Relaxed structures from a DFT study of an adlayer of BH on Rh(211)

They can include metastable forms and reference structures, such as a clean host or a free molecule. Learned potentials proposed many of the starting structures, and made any amorphous part.

A slab (B12H12Rh72), relaxed in rev-vdW-DF2 with the first 36 atoms held:
96
Lattice="10.4379 0 0 -2.0876 10.227 0 0 0 25" pbc="T T F"
Rh 9.394 0.852 6
Rh 7.307 2.557 6
Rh 5.219 4.261 6
Rh 3.131 5.966 6
Rh 1.044 7.67 6
Rh -1.044 9.375 6
Rh 3.479 0 6.778
Rh 1.392 1.704 6.778
Rh -0.696 3.409 6.778
Rh 7.654 5.114 6.778
Rh 5.567 6.818 6.778
Rh 3.479 8.523 6.778
Rh 5.915 0.852 7.556
Rh 3.827 2.557 7.556
Rh 1.74 4.261 7.556
Rh -0.348 5.966 7.556
Rh 8.002 7.67 7.556
Rh 5.915 9.375 7.556
Rh 0 0 8.334
Rh 8.35 1.704 8.334
Rh 6.263 3.409 8.334
Rh 4.175 5.114 8.334
Rh 2.088 6.818 8.334
Rh 0 8.523 8.334
Rh 2.436 0.852 9.112
Rh 0.348 2.557 9.112
Rh 8.698 4.261 9.112
Rh 6.611 5.966 9.112
Rh 4.523 7.67 9.112
Rh 2.436 9.375 9.112
Rh 6.959 0 9.89
Rh 4.871 1.704 9.89
Rh 2.783 3.409 9.89
Rh 0.696 5.114 9.89
Rh -1.392 6.818 9.89
Rh 6.959 8.523 9.89
Rh 9.38 0.835 10.607
Rh 7.292 2.539 10.607
Rh 5.205 4.244 10.607
Rh 3.117 5.948 10.607
Rh 1.029 7.653 10.607
Rh -1.058 9.357 10.607
Rh 1.383 1.693 11.436
Rh 9.733 3.398 11.436
Rh 7.645 5.102 11.436
Rh 5.558 6.807 11.436
Rh 3.47 8.511 11.436
Rh 1.383 10.216 11.436
Rh 5.906 0.841 12.188
Rh 3.818 2.546 12.188
Rh 1.73 4.25 12.188
Rh -0.357 5.954 12.188
Rh 7.993 7.659 12.188
Rh 5.906 9.364 12.188
Rh 0.018 0.022 13.02
Rh 8.369 1.727 13.02
Rh 6.281 3.431 13.02
Rh 4.193 5.136 13.02
Rh 2.106 6.84 13.02
Rh 0.018 8.545 13.02
Rh 2.404 0.813 13.857
Rh 0.316 2.518 13.857
Rh 8.666 4.222 13.857
Rh 6.579 5.927 13.857
Rh 4.491 7.631 13.857
Rh 2.403 9.335 13.857
Rh 7.004 0.056 14.572
Rh 4.917 1.761 14.572
Rh 2.829 3.465 14.572
Rh 0.742 5.17 14.572
Rh -1.346 6.874 14.572
Rh 7.005 8.579 14.572
B 9.23 0.652 14.659
B 7.143 2.356 14.659
B 5.055 4.061 14.659
B 2.968 5.765 14.659
B 0.88 7.47 14.659
B -1.208 9.174 14.659
B 3.09 1.654 15.626
B 1.002 3.358 15.626
B 9.353 5.063 15.626
B 7.265 6.767 15.626
B 5.178 8.472 15.626
B 3.09 10.177 15.626
H 9.561 1.057 15.755
H 7.474 2.761 15.755
H 5.386 4.466 15.755
H 3.299 6.171 15.755
H 1.212 7.876 15.755
H -0.876 9.58 15.755
H 2.825 1.33 16.753
H 0.738 3.034 16.753
H 9.088 4.739 16.753
H 7 6.444 16.753
H 4.913 8.149 16.753
H 2.826 9.853 16.753

A slab (B12H12Rh72), relaxed in rev-vdW-DF2 with the first 36 atoms held:
96
Lattice="10.4379 0 0 -2.0876 10.227 0 0 0 25" pbc="T T F"
Rh 9.394 0.852 6
Rh 7.307 2.557 6
Rh 5.219 4.261 6
Rh 3.131 5.966 6
Rh 1.044 7.67 6
Rh -1.044 9.375 6
Rh 3.479 0 6.778
Rh 1.392 1.704 6.778
Rh -0.696 3.409 6.778
Rh 7.654 5.114 6.778
Rh 5.567 6.818 6.778
Rh 3.479 8.523 6.778
Rh 5.915 0.852 7.556
Rh 3.827 2.557 7.556
Rh 1.74 4.261 7.556
Rh -0.348 5.966 7.556
Rh 8.002 7.67 7.556
Rh 5.915 9.375 7.556
Rh 0 0 8.334
Rh 8.35 1.704 8.334
Rh 6.263 3.409 8.334
Rh 4.175 5.114 8.334
Rh 2.088 6.818 8.334
Rh 0 8.523 8.334
Rh 2.436 0.852 9.112
Rh 0.348 2.557 9.112
Rh 8.698 4.261 9.112
Rh 6.611 5.966 9.112
Rh 4.523 7.67 9.112
Rh 2.436 9.375 9.112
Rh 6.959 0 9.89
Rh 4.871 1.704 9.89
Rh 2.783 3.409 9.89
Rh 0.696 5.114 9.89
Rh -1.392 6.818 9.89
Rh 6.959 8.523 9.89
Rh 9.38 0.835 10.602
Rh 7.289 2.539 10.617
Rh 5.206 4.244 10.605
Rh 3.115 5.939 10.615
Rh 1.028 7.653 10.608
Rh -1.056 9.361 10.607
Rh 1.38 1.688 11.443
Rh 9.728 3.392 11.438
Rh 7.651 5.11 11.434
Rh 5.554 6.81 11.433
Rh 3.466 8.503 11.436
Rh 1.385 10.218 11.443
Rh 5.914 0.845 12.197
Rh 3.819 2.55 12.181
Rh 1.725 4.247 12.192
Rh -0.355 5.953 12.191
Rh 8.002 7.669 12.188
Rh 5.902 9.36 12.195
Rh 0.025 0.028 13.025
Rh 8.373 1.727 13.022
Rh 6.299 3.426 13.019
Rh 4.182 5.159 13.016
Rh 2.104 6.84 13.024
Rh 0.02 8.544 13.028
Rh 4.522 7.678 13.773
Rh 2.401 0.811 13.863
Rh 0.329 2.529 13.851
Rh 8.675 4.224 13.859
Rh 6.565 5.93 13.85
Rh 2.413 9.331 13.865
Rh 7.009 0.063 14.535
Rh 6.999 8.586 14.527
Rh 4.914 1.762 14.572
Rh 2.832 3.477 14.588
B 5.05 4.06 14.615
Rh 0.753 5.166 14.581
Rh -1.349 6.866 14.569
B 9.191 0.6 14.678
B 7.155 2.328 14.678
B 2.966 5.786 14.68
B 0.882 7.47 14.663
B -1.233 9.155 14.664
B 9.364 5.067 15.628
B 7.217 6.781 15.58
B 3.126 10.179 15.616
B 3.11 1.674 15.681
H 7.545 2.777 15.738
B 1.012 3.354 15.651
H 3.375 6.316 15.699
H 9.504 0.984 15.787
H 5.315 4.363 15.841
H 1.215 7.882 15.758
H -0.886 9.572 15.751
B 4.411 3.263 16.044
H 2.762 1.241 16.743
H 0.688 2.991 16.749
H 6.949 6.607 16.743
H 9.095 4.751 16.757
H 2.997 9.815 16.756
H 4.45 3.29 17.239

A slab (B12H12Rh72), relaxed in rev-vdW-DF2 with the first 36 atoms held:
96
Lattice="10.4379 0 0 -2.0876 10.227 0 0 0 25" pbc="T T F"
Rh 9.394 0.852 6
Rh 7.307 2.557 6
Rh 5.219 4.261 6
Rh 3.131 5.966 6
Rh 1.044 7.67 6
Rh -1.044 9.375 6
Rh 3.479 0 6.778
Rh 1.392 1.704 6.778
Rh -0.696 3.409 6.778
Rh 7.654 5.114 6.778
Rh 5.567 6.818 6.778
Rh 3.479 8.523 6.778
Rh 5.915 0.852 7.556
Rh 3.827 2.557 7.556
Rh 1.74 4.261 7.556
Rh -0.348 5.966 7.556
Rh 8.002 7.67 7.556
Rh 5.915 9.375 7.556
Rh 0 0 8.334
Rh 8.35 1.704 8.334
Rh 6.263 3.409 8.334
Rh 4.175 5.114 8.334
Rh 2.088 6.818 8.334
Rh 0 8.523 8.334
Rh 2.436 0.852 9.112
Rh 0.348 2.557 9.112
Rh 8.698 4.261 9.112
Rh 6.611 5.966 9.112
Rh 4.523 7.67 9.112
Rh 2.436 9.375 9.112
Rh 6.959 0 9.89
Rh 4.871 1.704 9.89
Rh 2.783 3.409 9.89
Rh 0.696 5.114 9.89
Rh -1.392 6.818 9.89
Rh 6.959 8.523 9.89
Rh 9.374 0.838 10.609
Rh 7.292 2.541 10.616
Rh 5.21 4.243 10.614
Rh 3.124 5.943 10.601
Rh 1.032 7.656 10.593
Rh -1.062 9.362 10.595
Rh 1.385 1.696 11.434
Rh 9.743 3.385 11.401
Rh 5.568 6.798 11.448
Rh 3.462 8.509 11.447
Rh 1.388 10.222 11.435
Rh 7.642 5.094 11.458
Rh 5.892 0.83 12.2
Rh 3.819 2.548 12.185
Rh 1.735 4.256 12.193
Rh -0.352 5.952 12.188
Rh 7.985 7.667 12.19
Rh 5.897 9.367 12.176
Rh 0.002 0.041 13.016
Rh 8.366 1.749 13.039
Rh 4.221 5.134 13.041
Rh 2.127 6.824 12.969
Rh 0.002 8.564 12.951
Rh 6.274 3.417 13.052
Rh 0.305 2.564 13.839
Rh 8.708 4.282 13.806
Rh 4.503 7.619 13.843
Rh 2.376 0.813 13.856
Rh 6.61 5.914 14.04
Rh 2.344 9.265 13.997
Rh 6.973 0.05 14.558
Rh 4.883 1.739 14.573
Rh 2.82 3.464 14.565
Rh 0.767 5.24 14.568
Rh -1.325 6.965 14.582
B 0.859 7.472 14.568
Rh 6.988 8.614 14.563
B -1.18 9.213 14.638
B 9.213 0.656 14.668
B 7.105 2.307 14.681
B 5.052 4.05 14.685
B 2.949 5.765 14.655
H 1.495 8.255 15.391
B 8.195 5.284 15.501
B 3.054 1.664 15.626
B 0.974 3.424 15.586
B 5.153 8.474 15.613
H 3.299 6.2 15.736
H -0.818 9.659 15.712
B 3.094 10.201 15.686
H 9.54 1.058 15.765
H 7.391 2.634 15.807
H 5.318 4.394 15.82
B 7.319 6.941 15.772
H 8.155 4.717 16.559
H 0.676 3.223 16.735
H 4.87 8.152 16.735
H 2.788 1.359 16.758
H 7.071 6.952 16.949
H 2.915 9.973 16.853

A slab (B12H12Rh72), relaxed in rev-vdW-DF2 with the first 36 atoms held:
96
Lattice="10.4379 0 0 -2.0876 10.227 0 0 0 25" pbc="T T F"
Rh 9.394 0.852 6
Rh 7.307 2.557 6
Rh 5.219 4.261 6
Rh 3.131 5.966 6
Rh 1.044 7.67 6
Rh -1.044 9.375 6
Rh 3.479 0 6.778
Rh 1.392 1.704 6.778
Rh -0.696 3.409 6.778
Rh 7.654 5.114 6.778
Rh 5.567 6.818 6.778
Rh 3.479 8.523 6.778
Rh 5.915 0.852 7.556
Rh 3.827 2.557 7.556
Rh 1.74 4.261 7.556
Rh -0.348 5.966 7.556
Rh 8.002 7.67 7.556
Rh 5.915 9.375 7.556
Rh 0 0 8.334
Rh 8.35 1.704 8.334
Rh 6.263 3.409 8.334
Rh 4.175 5.114 8.334
Rh 2.088 6.818 8.334
Rh 0 8.523 8.334
Rh 2.436 0.852 9.112
Rh 0.348 2.557 9.112
Rh 8.698 4.261 9.112
Rh 6.611 5.966 9.112
Rh 4.523 7.67 9.112
Rh 2.436 9.375 9.112
Rh 6.959 0 9.89
Rh 4.871 1.704 9.89
Rh 2.783 3.409 9.89
Rh 0.696 5.114 9.89
Rh -1.392 6.818 9.89
Rh 6.959 8.523 9.89
Rh 9.401 0.861 10.637
Rh 7.314 2.566 10.637
Rh 5.226 4.27 10.637
Rh 3.139 5.974 10.637
Rh 1.051 7.679 10.637
Rh -1.037 9.383 10.637
Rh 1.386 1.698 11.43
Rh 9.736 3.402 11.43
Rh 7.649 5.106 11.43
Rh 5.561 6.811 11.43
Rh 3.474 8.515 11.43
Rh 1.386 10.22 11.43
Rh 5.906 0.842 12.185
Rh 3.819 2.546 12.185
Rh 1.731 4.251 12.185
Rh -0.356 5.955 12.185
Rh 7.994 7.66 12.185
Rh 5.906 9.364 12.185
Rh 8.324 1.672 13.017
Rh 6.236 3.376 13.017
Rh 4.149 5.081 13.016
Rh 2.061 6.785 13.017
Rh -0.027 8.49 13.016
Rh 8.324 10.194 13.016
Rh 2.394 0.801 13.906
Rh 0.307 2.506 13.906
Rh 8.657 4.21 13.906
Rh 6.569 5.915 13.906
Rh 4.482 7.619 13.906
Rh 2.394 9.324 13.906
Rh 4.866 1.698 14.549
Rh 2.779 3.403 14.55
Rh 0.692 5.108 14.549
Rh 9.041 6.812 14.549
Rh 6.954 8.517 14.549
Rh 4.867 10.221 14.549
B 0.513 0.628 14.9
B 8.863 2.332 14.9
B 6.777 4.037 14.9
B 4.688 5.742 14.9
B 2.6 7.445 14.899
B 0.513 9.15 14.9
B 3.123 1.696 15.694
B 1.038 3.399 15.694
B 9.388 5.105 15.693
B 7.3 6.809 15.694
B 5.213 8.513 15.693
B 3.123 10.219 15.693
H 0.242 0.296 16.026
H 8.593 2.001 16.026
H 6.506 3.705 16.026
H 4.417 5.41 16.026
H 2.33 7.115 16.026
H 0.243 8.818 16.026
H 2.902 1.424 16.845
H 0.816 3.129 16.844
H 9.168 4.834 16.844
H 7.079 6.538 16.844
H 4.991 8.243 16.844
H 2.904 9.947 16.844

A slab (B16H16Rh72), relaxed in rev-vdW-DF2 with the first 36 atoms held:
104
Lattice="10.4379 0 0 -2.0876 10.227 0 0 0 25" pbc="T T F"
Rh 9.394 0.852 6
Rh 7.307 2.557 6
Rh 5.219 4.261 6
Rh 3.131 5.966 6
Rh 1.044 7.67 6
Rh -1.044 9.375 6
Rh 3.479 0 6.778
Rh 1.392 1.704 6.778
Rh -0.696 3.409 6.778
Rh 7.654 5.114 6.778
Rh 5.567 6.818 6.778
Rh 3.479 8.523 6.778
Rh 5.915 0.852 7.556
Rh 3.827 2.557 7.556
Rh 1.74 4.261 7.556
Rh -0.348 5.966 7.556
Rh 8.002 7.67 7.556
Rh 5.915 9.375 7.556
Rh 0 0 8.334
Rh 8.35 1.704 8.334
Rh 6.263 3.409 8.334
Rh 4.175 5.114 8.334
Rh 2.088 6.818 8.334
Rh 0 8.523 8.334
Rh 2.436 0.852 9.112
Rh 0.348 2.557 9.112
Rh 8.698 4.261 9.112
Rh 6.611 5.966 9.112
Rh 4.523 7.67 9.112
Rh 2.436 9.375 9.112
Rh 6.959 0 9.89
Rh 4.871 1.704 9.89
Rh 2.783 3.409 9.89
Rh 0.696 5.114 9.89
Rh -1.392 6.818 9.89
Rh 6.959 8.523 9.89
Rh 9.386 0.842 10.606
Rh 7.293 2.538 10.627
Rh 5.2 4.245 10.618
Rh 3.115 5.945 10.63
Rh 1.032 7.649 10.618
Rh -1.06 9.358 10.627
Rh 1.393 1.702 11.443
Rh 9.739 3.41 11.443
Rh 7.652 5.109 11.443
Rh 5.565 6.818 11.441
Rh 3.48 8.52 11.441
Rh 1.388 10.224 11.443
Rh 5.906 0.837 12.189
Rh 3.82 2.545 12.196
Rh 1.728 4.247 12.203
Rh -0.358 5.957 12.196
Rh 7.99 7.659 12.189
Rh 5.913 9.373 12.184
Rh 0.029 0.022 13.03
Rh 8.366 1.737 13.03
Rh 6.304 3.417 13.016
Rh 4.208 5.137 13.029
Rh 2.104 6.855 13.029
Rh 0 8.565 13.016
Rh 0.33 2.534 13.846
Rh 2.409 0.827 13.885
Rh 8.678 4.229 13.885
Rh 6.597 5.938 13.854
Rh 4.49 7.63 13.867
Rh 2.411 9.356 13.854
Rh 6.992 0.047 14.601
B 9.193 0.606 14.625
Rh 4.938 1.745 14.601
B 5.079 4.021 14.618
B 2.987 5.789 14.626
Rh -1.365 6.891 14.601
B 0.836 7.484 14.618
Rh 6.998 8.564 14.601
B 7.148 2.345 14.698
Rh 2.844 3.479 14.683
Rh 0.753 5.186 14.683
B -1.22 9.177 14.698
B 3.141 1.637 15.712
H 7.57 2.86 15.715
B 0.944 3.287 15.678
B 9.326 5.11 15.712
B 7.239 6.745 15.675
B 5.169 8.461 15.686
H -0.799 9.693 15.715
B 3.073 10.147 15.675
H 9.465 0.938 15.842
H 5.37 4.35 15.834
H 3.259 6.122 15.85
H 1.1 7.836 15.834
B 4.5 3.232 16.077
B 2.371 5.034 16.091
B 0.18 6.76 16.077
B 6.48 10.066 16.067
H 2.799 1.217 16.781
H 0.624 2.895 16.766
H 8.982 4.691 16.781
H 6.919 6.357 16.766
H 4.831 8.048 16.762
H 2.757 9.755 16.766
H 4.582 3.265 17.269
H 2.41 5.081 17.283
H 0.195 6.847 17.269
H 6.513 10.107 17.261

A slab (B16H16Rh72), relaxed in rev-vdW-DF2 with the first 36 atoms held:
104
Lattice="10.4379 0 0 -2.0876 10.227 0 0 0 25" pbc="T T F"
Rh 9.394 0.852 6
Rh 7.307 2.557 6
Rh 5.219 4.261 6
Rh 3.131 5.966 6
Rh 1.044 7.67 6
Rh -1.044 9.375 6
Rh 3.479 0 6.778
Rh 1.392 1.704 6.778
Rh -0.696 3.409 6.778
Rh 7.654 5.114 6.778
Rh 5.567 6.818 6.778
Rh 3.479 8.523 6.778
Rh 5.915 0.852 7.556
Rh 3.827 2.557 7.556
Rh 1.74 4.261 7.556
Rh -0.348 5.966 7.556
Rh 8.002 7.67 7.556
Rh 5.915 9.375 7.556
Rh 0 0 8.334
Rh 8.35 1.704 8.334
Rh 6.263 3.409 8.334
Rh 4.175 5.114 8.334
Rh 2.088 6.818 8.334
Rh 0 8.523 8.334
Rh 2.436 0.852 9.112
Rh 0.348 2.557 9.112
Rh 8.698 4.261 9.112
Rh 6.611 5.966 9.112
Rh 4.523 7.67 9.112
Rh 2.436 9.375 9.112
Rh 6.959 0 9.89
Rh 4.871 1.704 9.89
Rh 2.783 3.409 9.89
Rh 0.696 5.114 9.89
Rh -1.392 6.818 9.89
Rh 6.959 8.523 9.89
Rh 9.375 0.83 10.63
Rh 7.297 2.539 10.615
Rh 5.21 4.246 10.614
Rh 3.118 5.954 10.614
Rh 1.028 7.657 10.616
Rh -1.062 9.351 10.63
Rh 3.478 0 11.44
Rh 1.389 1.701 11.438
Rh -0.696 3.408 11.44
Rh 7.654 5.113 11.442
Rh 5.561 6.811 11.448
Rh 3.479 8.522 11.442
Rh 5.907 0.845 12.19
Rh 3.815 2.554 12.187
Rh 1.739 4.249 12.187
Rh -0.353 5.957 12.19
Rh 7.989 7.651 12.204
Rh 5.899 9.358 12.204
Rh 0.021 0.026 13.021
Rh 8.366 1.744 13.026
Rh 6.263 3.459 13.017
Rh 4.19 5.132 13.03
Rh 2.136 6.828 13.016
Rh 0.036 8.545 13.027
Rh 2.412 0.821 13.862
Rh 0.322 2.528 13.863
Rh 8.662 4.234 13.857
Rh 6.587 5.944 13.882
Rh 4.507 7.643 13.881
Rh 2.416 9.334 13.857
B 9.236 0.678 14.62
Rh 4.894 1.763 14.586
B 7.094 2.379 14.617
Rh 2.817 3.45 14.588
Rh 0.749 5.148 14.586
B 0.913 7.426 14.618
B -1.182 9.185 14.62
Rh 6.998 0.081 14.681
B 5.028 4.064 14.684
B 2.976 5.739 14.684
Rh -1.321 6.873 14.681
Rh 7.022 8.6 14.693
B 3.064 1.632 15.659
B 0.986 3.328 15.659
H 5.404 4.552 15.731
B 9.36 4.986 15.679
H 3.379 6.205 15.731
B 7.251 6.736 15.712
B 5.149 8.452 15.711
B 3.013 10.168 15.679
H 9.504 1.022 15.841
H 7.346 2.727 15.839
H 1.204 7.742 15.839
H -0.899 9.517 15.841
B 6.429 1.653 16.07
B 0.334 6.629 16.07
B 8.651 8.426 16.09
B 6.526 10.161 16.09
H 2.759 1.292 16.773
H 0.715 2.962 16.773
H 9.042 4.585 16.764
H 6.929 6.332 16.792
H 4.818 8.055 16.792
H 2.684 9.777 16.764
H 8.659 0 17.282
H 6.421 1.732 17.262
H 0.412 6.637 17.262
H -1.732 8.484 17.282

A slab (B16H16Rh72), relaxed in rev-vdW-DF2 with the first 36 atoms held:
104
Lattice="10.4379 0 0 -2.0876 10.227 0 0 0 25" pbc="T T F"
Rh 9.394 0.852 6
Rh 7.307 2.557 6
Rh 5.219 4.261 6
Rh 3.131 5.966 6
Rh 1.044 7.67 6
Rh -1.044 9.375 6
Rh 3.479 0 6.778
Rh 1.392 1.704 6.778
Rh -0.696 3.409 6.778
Rh 7.654 5.114 6.778
Rh 5.567 6.818 6.778
Rh 3.479 8.523 6.778
Rh 5.915 0.852 7.556
Rh 3.827 2.557 7.556
Rh 1.74 4.261 7.556
Rh -0.348 5.966 7.556
Rh 8.002 7.67 7.556
Rh 5.915 9.375 7.556
Rh 0 0 8.334
Rh 8.35 1.704 8.334
Rh 6.263 3.409 8.334
Rh 4.175 5.114 8.334
Rh 2.088 6.818 8.334
Rh 0 8.523 8.334
Rh 2.436 0.852 9.112
Rh 0.348 2.557 9.112
Rh 8.698 4.261 9.112
Rh 6.611 5.966 9.112
Rh 4.523 7.67 9.112
Rh 2.436 9.375 9.112
Rh 6.959 0 9.89
Rh 4.871 1.704 9.89
Rh 2.783 3.409 9.89
Rh 0.696 5.114 9.89
Rh -1.392 6.818 9.89
Rh 6.959 8.523 9.89
Rh 9.383 0.843 10.609
Rh 7.291 2.539 10.633
Rh 5.204 4.245 10.627
Rh 3.12 5.947 10.631
Rh 1.031 7.65 10.614
Rh -1.057 9.362 10.626
Rh 3.475 0.002 11.44
Rh 1.392 1.701 11.446
Rh -0.685 3.399 11.407
Rh 3.479 8.518 11.439
Rh 7.648 5.104 11.465
Rh 5.576 6.805 11.457
Rh 5.902 0.84 12.189
Rh 3.817 2.547 12.2
Rh 1.735 4.248 12.195
Rh -0.348 5.957 12.202
Rh 7.987 7.666 12.188
Rh 5.909 9.372 12.175
Rh 0.019 0.035 13.033
Rh 8.364 1.758 13.04
Rh 6.291 3.402 13.048
Rh 4.22 5.135 13.043
Rh 2.108 6.861 13.017
Rh -0.004 8.567 13.009
Rh 0.314 2.571 13.848
Rh 8.699 4.28 13.806
Rh 4.491 7.626 13.843
Rh 2.4 9.348 13.847
Rh 2.39 0.823 13.885
Rh 6.593 5.906 14.061
Rh 6.972 0.035 14.582
B 9.171 0.612 14.62
Rh 4.906 1.729 14.598
B 2.949 5.762 14.616
Rh -1.358 6.907 14.629
B 0.813 7.477 14.623
Rh 6.987 8.579 14.589
B 7.12 2.285 14.733
Rh 2.818 3.475 14.681
B 5.075 4.027 14.652
Rh 0.753 5.213 14.657
B -1.206 9.193 14.684
B 8.064 5.261 15.512
B 3.11 1.641 15.718
B 0.899 3.349 15.682
B 5.134 8.452 15.661
H -0.8 9.703 15.711
B 3.057 10.139 15.668
H 9.435 0.946 15.843
H 7.501 2.704 15.79
H 3.236 6.107 15.834
H 1.104 7.844 15.84
H 5.33 4.32 15.888
B 7.283 6.941 15.859
B 4.466 3.208 16.086
B 2.33 5.035 16.09
B 0.21 6.764 16.071
B 6.462 10.074 16.058
H 8.058 4.667 16.555
H 4.792 8.047 16.737
H 2.76 1.216 16.782
H 0.565 2.973 16.774
H 2.745 9.743 16.759
H 7.006 6.869 17.025
H 4.532 3.218 17.28
H 2.388 5.084 17.282
H 0.19 6.772 17.264
H 6.49 10.095 17.252

A slab (B16H16Rh72), relaxed in rev-vdW-DF2 with the first 36 atoms held:
104
Lattice="10.4379 0 0 -2.0876 10.227 0 0 0 25" pbc="T T F"
Rh 9.394 0.852 6
Rh 7.307 2.557 6
Rh 5.219 4.261 6
Rh 3.131 5.966 6
Rh 1.044 7.67 6
Rh -1.044 9.375 6
Rh 3.479 0 6.778
Rh 1.392 1.704 6.778
Rh -0.696 3.409 6.778
Rh 7.654 5.114 6.778
Rh 5.567 6.818 6.778
Rh 3.479 8.523 6.778
Rh 5.915 0.852 7.556
Rh 3.827 2.557 7.556
Rh 1.74 4.261 7.556
Rh -0.348 5.966 7.556
Rh 8.002 7.67 7.556
Rh 5.915 9.375 7.556
Rh 0 0 8.334
Rh 8.35 1.704 8.334
Rh 6.263 3.409 8.334
Rh 4.175 5.114 8.334
Rh 2.088 6.818 8.334
Rh 0 8.523 8.334
Rh 2.436 0.852 9.112
Rh 0.348 2.557 9.112
Rh 8.698 4.261 9.112
Rh 6.611 5.966 9.112
Rh 4.523 7.67 9.112
Rh 2.436 9.375 9.112
Rh 6.959 0 9.89
Rh 4.871 1.704 9.89
Rh 2.783 3.409 9.89
Rh 0.696 5.114 9.89
Rh -1.392 6.818 9.89
Rh 6.959 8.523 9.89
Rh 9.383 0.837 10.614
Rh 7.291 2.546 10.619
Rh 5.208 4.249 10.622
Rh 3.119 5.943 10.63
Rh 1.025 7.648 10.624
Rh -1.05 9.359 10.615
Rh 3.479 0.003 11.436
Rh 1.391 1.705 11.44
Rh -0.689 3.391 11.415
Rh 3.477 8.518 11.434
Rh 7.653 5.104 11.465
Rh 5.575 6.806 11.452
Rh 5.91 0.843 12.186
Rh 3.819 2.552 12.19
Rh 1.732 4.245 12.197
Rh -0.355 5.95 12.217
Rh 7.99 7.669 12.191
Rh 5.903 9.368 12.184
Rh -0.006 0.062 13.002
Rh 8.361 1.736 13.036
Rh 6.299 3.404 13.048
Rh 4.224 5.137 13.041
Rh 2.117 6.852 13.009
Rh 0.015 8.556 13.014
Rh 8.701 4.283 13.809
Rh 4.506 7.641 13.838
Rh 2.38 0.817 13.852
Rh 0.302 2.566 13.881
Rh 2.401 9.34 13.855
Rh 6.598 5.912 14.027
Rh 6.968 0.038 14.575
Rh 4.884 1.726 14.579
B 5.073 4.017 14.644
B 2.958 5.747 14.609
B 0.868 7.486 14.629
Rh 6.983 8.617 14.595
B -1.238 9.22 14.598
B 9.204 0.664 14.678
B 7.123 2.275 14.703
Rh 2.823 3.457 14.678
Rh 0.766 5.216 14.665
Rh -1.329 6.93 14.733
B 8.032 5.258 15.511
B 5.132 8.445 15.638
H 9.575 1.161 15.723
B 3.057 1.576 15.68
B 0.933 3.389 15.713
B 3.051 10.142 15.652
H 7.489 2.637 15.79
H 3.259 6.088 15.826
B 7.206 6.925 15.845
H 1.181 7.836 15.846
H -0.987 9.615 15.804
H 5.331 4.303 15.884
B 4.469 3.195 16.077
B 2.355 5.017 16.09
B 0.308 6.745 16.096
B 8.555 8.543 16.072
H 8.014 4.634 16.536
H 4.799 8.111 16.744
H 2.735 1.173 16.764
H 0.595 3.003 16.797
H 2.79 9.779 16.769
H 6.848 6.776 16.982
H 4.535 3.18 17.27
H 2.427 5.071 17.281
H 0.346 6.758 17.29
H 8.585 8.664 17.26

A slab (B18H18Rh72), relaxed in rev-vdW-DF2 with the first 36 atoms held:
108
Lattice="10.4379 0 0 -2.0876 10.227 0 0 0 25" pbc="T T F"
Rh 9.394 0.852 6
Rh 7.307 2.557 6
Rh 5.219 4.261 6
Rh 3.131 5.966 6
Rh 1.044 7.67 6
Rh -1.044 9.375 6
Rh 3.479 0 6.778
Rh 1.392 1.704 6.778
Rh -0.696 3.409 6.778
Rh 7.654 5.114 6.778
Rh 5.567 6.818 6.778
Rh 3.479 8.523 6.778
Rh 5.915 0.852 7.556
Rh 3.827 2.557 7.556
Rh 1.74 4.261 7.556
Rh -0.348 5.966 7.556
Rh 8.002 7.67 7.556
Rh 5.915 9.375 7.556
Rh 0 0 8.334
Rh 8.35 1.704 8.334
Rh 6.263 3.409 8.334
Rh 4.175 5.114 8.334
Rh 2.088 6.818 8.334
Rh 0 8.523 8.334
Rh 2.436 0.852 9.112
Rh 0.348 2.557 9.112
Rh 8.698 4.261 9.112
Rh 6.611 5.966 9.112
Rh 4.523 7.67 9.112
Rh 2.436 9.375 9.112
Rh 6.959 0 9.89
Rh 4.871 1.704 9.89
Rh 2.783 3.409 9.89
Rh 0.696 5.114 9.89
Rh -1.392 6.818 9.89
Rh 6.959 8.523 9.89
Rh 9.386 0.842 10.632
Rh 7.298 2.547 10.632
Rh 5.211 4.251 10.632
Rh 3.123 5.956 10.632
Rh 1.036 7.66 10.632
Rh -1.052 9.365 10.632
Rh 1.39 1.703 11.431
Rh 9.74 3.407 11.431
Rh 7.653 5.112 11.431
Rh 5.565 6.816 11.431
Rh 3.478 8.521 11.431
Rh 1.39 10.225 11.431
Rh 5.906 0.842 12.195
Rh 3.819 2.546 12.196
Rh 1.731 4.251 12.195
Rh -0.356 5.955 12.195
Rh 7.994 7.66 12.195
Rh 5.906 9.364 12.196
Rh 0.034 0.042 13.025
Rh 8.384 1.746 13.024
Rh 6.297 3.451 13.025
Rh 4.209 5.155 13.024
Rh 2.122 6.86 13.025
Rh 0.034 8.564 13.024
Rh 2.423 0.837 13.962
Rh 0.335 2.541 13.962
Rh 8.685 4.245 13.962
Rh 6.598 5.95 13.963
Rh 4.51 7.654 13.963
Rh 2.422 9.359 13.963
Rh 6.995 0.044 14.649
B 9.168 0.575 14.617
Rh 4.907 1.749 14.649
B 7.081 2.28 14.617
Rh 2.82 3.453 14.649
B 4.993 3.985 14.617
Rh 0.732 5.158 14.649
B 2.905 5.689 14.617
Rh -1.356 6.862 14.649
B 0.818 7.394 14.617
Rh 6.994 8.566 14.649
B -1.27 9.098 14.617
B 3.702 0.273 15.544
B 1.615 1.978 15.544
B -0.473 3.682 15.544
B 7.878 5.386 15.544
B 5.79 7.091 15.544
B 3.702 8.796 15.544
H 9.452 0.924 15.854
H 7.366 2.628 15.854
H 5.278 4.333 15.854
H 3.19 6.038 15.854
H 1.102 7.742 15.854
H -0.985 9.446 15.854
B 6.496 1.564 16.082
B 4.409 3.269 16.083
B 2.321 4.974 16.082
B 0.234 6.678 16.082
B 8.584 8.382 16.082
B 6.496 10.087 16.083
H 1.38 1.69 16.689
H 9.732 3.396 16.69
H 7.643 5.099 16.689
H 5.556 6.805 16.69
H 3.468 8.509 16.69
H 1.38 10.214 16.69
H 6.495 1.562 17.276
H 4.408 3.268 17.276
H 2.319 4.972 17.276
H 0.233 6.677 17.276
H 8.583 8.381 17.276
H 6.496 10.086 17.276
